Relaxed structures: RaSb2O6

Films of RaSb2O6 were cut with (11-20) or (10-11) faces. Each has the bulk's composition, and bare surfaces. Indices refer to the conventional cell of the ordered crystal (P-31m). The in-plane lattice was held at the bulk's, and all atoms relaxed.

RaSb2O6 (P-31m), relaxed in r2SCAN+D4:
{"group": "P-31m", "cell": {"a": 5.33, "c": 5.959}, "sites": [["O", "6k", 0, 0.3889, 0.6889], ["Ra", "1a", 0, 0, 0], ["Sb", "2d", "1/3", "2/3", 0.5]]}

The (11-20) surface of RaSb2O6 (P-31m), 8.0 Å film, relaxed in HSE06:
27
Lattice="5.986 0 0 0 9.2261 0 0 0 20.4232" pbc="T T F"
O 4.203 2.745 6.449
O 4.203 6.481 6.449
O 4.71 0 7.448
Ra 5.864 4.613 7.411
O 2.193 0 7.587
Sb 3.467 1.531 7.611
Sb 3.467 7.695 7.611
O 2.087 2.745 8.454
O 2.087 6.481 8.454
O 4.261 1.838 9.38
O 4.261 7.388 9.38
O 4.164 4.613 9.703
Ra 0 0 10.212
Sb 2.993 3.09 10.212
Sb 2.993 6.136 10.212
O 1.822 4.613 10.72
O 1.725 1.838 11.043
O 1.725 7.388 11.043
O 3.899 2.745 11.97
O 3.899 6.481 11.97
O 3.793 0 12.836
Sb 2.519 1.531 12.812
Sb 2.519 7.695 12.812
O 1.276 0 12.975
Ra 0.122 4.613 13.012
O 1.783 2.745 13.974
O 1.783 6.481 13.974

The (11-20) surface of RaSb2O6 (P-31m), 8.0 Å film, relaxed in PBEsol:
27
Lattice="5.9306 0 0 0 9.2661 0 0 0 20.4232" pbc="T T F"
O 4.201 2.785 6.453
O 4.201 6.481 6.453
O 4.702 0 7.421
Ra 5.832 4.633 7.482
O 2.141 0 7.606
Sb 3.444 1.543 7.596
Sb 3.444 7.723 7.596
O 2.04 2.767 8.443
O 2.04 6.499 8.443
O 4.255 1.852 9.376
O 4.255 7.414 9.376
O 4.169 4.633 9.727
Ra 0 0 10.212
Sb 2.965 3.102 10.212
Sb 2.965 6.164 10.212
O 1.762 4.633 10.696
O 1.675 1.852 11.047
O 1.675 7.414 11.047
O 3.89 2.767 11.98
O 3.89 6.499 11.98
O 3.79 0 12.817
Sb 2.486 1.543 12.828
Sb 2.486 7.723 12.828
Ra 0.099 4.633 12.942
O 1.228 0 13.002
O 1.729 2.785 13.97
O 1.729 6.481 13.97

The (11-20) surface of RaSb2O6 (P-31m), 8.0 Å film, relaxed in r2SCAN:
27
Lattice="5.9925 0 0 0 9.2462 0 0 0 20.4232" pbc="T T F"
O 4.18 2.772 6.446
O 4.18 6.474 6.446
O 4.686 0 7.4
Ra 5.886 4.623 7.448
O 2.153 0 7.639
Sb 3.444 1.538 7.598
Sb 3.444 7.708 7.598
O 2.059 2.756 8.461
O 2.059 6.491 8.461
O 4.266 1.844 9.363
O 4.266 7.402 9.363
O 4.178 4.623 9.708
Ra 0 0 10.212
Sb 2.996 3.095 10.212
Sb 2.996 6.151 10.212
O 1.815 4.623 10.716
O 1.727 1.844 11.06
O 1.727 7.402 11.06
O 3.933 2.756 11.962
O 3.933 6.491 11.962
O 3.839 0 12.784
Sb 2.548 1.538 12.825
Sb 2.548 7.708 12.825
O 1.306 0 13.023
Ra 0.106 4.623 12.975
O 1.813 2.772 13.978
O 1.813 6.474 13.978

The (11-20) surface of RaSb2O6 (P-31m), 8.0 Å film, relaxed in r2SCAN+D4:
27
Lattice="5.9587 0 0 0 9.2306 0 0 0 20.4232" pbc="T T F"
O 4.132 2.775 6.442
O 4.132 6.455 6.442
O 4.648 0 7.385
Ra 5.854 4.615 7.444
Sb 3.409 1.537 7.596
Sb 3.409 7.694 7.596
O 2.118 0 7.655
O 2.027 2.749 8.47
O 2.027 6.481 8.47
O 4.242 1.841 9.354
O 4.242 7.389 9.354
O 4.158 4.615 9.7
Ra 0 0 10.212
Sb 2.979 3.089 10.212
Sb 2.979 6.141 10.212
O 1.801 4.615 10.723
O 1.716 1.841 11.069
O 1.716 7.389 11.069
O 3.931 2.749 11.953
O 3.931 6.481 11.953
O 3.841 0 12.768
Sb 2.55 1.537 12.827
Sb 2.55 7.694 12.827
O 1.311 0 13.038
Ra 0.105 4.615 12.979
O 1.827 2.775 13.981
O 1.827 6.455 13.981

The (10-11) surface of RaSb2O6 (P-31m), 11.0 Å film, relaxed in HSE06:
27
Lattice="8.0127 0.0207 0 -1.7835 5.0192 0 0 0 22.5542" pbc="T T F"
O 1.975 3.95 6.473
O -0.997 4.177 6.601
Sb 0.527 3.084 7.231
O 7.306 1.545 7.266
Ra 4.422 1.461 7.568
O 1.679 1.678 8.072
Sb 0.395 0.165 8.238
O 5.083 4.03 8.731
O 0.138 4.039 8.877
O 0.069 0.707 10.126
O 5.102 0.732 10.176
Sb 4.825 4.542 10.656
O 3.614 3.01 11.016
Ra 0.834 3.123 11.277
O 6.067 3.257 11.539
Sb 4.856 1.725 11.898
O 3.383 0.52 12.428
O 6.363 0.516 12.378
O 1.53 2.207 13.678
O 4.599 2.236 13.823
Sb 3.057 1.061 14.316
O -0.01 4.568 14.482
Ra 5.259 4.806 14.986
Sb 1.142 3.162 15.323
O 2.375 4.722 15.288
O 2.666 2.069 15.954
O -0.306 2.296 16.082

The (10-11) surface of RaSb2O6 (P-31m), 11.0 Å film, relaxed in r2SCAN+D4:
27
Lattice="7.9942 0.0128 0 -1.7844 5.0217 0 0 0 22.5542" pbc="T T F"
O 2.021 3.957 6.473
O -0.979 4.201 6.585
Sb 0.551 3.102 7.226
O 7.292 1.552 7.273
Ra 4.426 1.477 7.566
O 1.697 1.701 8.097
Sb 0.411 0.179 8.242
O 5.071 4.028 8.722
O 0.162 4.065 8.877
O 0.086 0.711 10.139
O 5.086 0.727 10.165
Sb 4.814 4.539 10.657
O 3.593 3.006 11.005
Ra 0.829 3.123 11.277
O 6.06 3.252 11.549
Sb 4.839 1.719 11.897
O 3.357 0.512 12.415
O 6.351 0.509 12.389
O 1.497 2.18 13.677
O 4.582 2.23 13.832
Sb 3.032 1.045 14.312
O -0.038 4.544 14.457
Ra 5.227 4.781 14.989
Sb 1.107 3.143 15.329
O 2.36 4.706 15.281
O 2.637 2.044 15.969
O -0.362 2.288 16.081
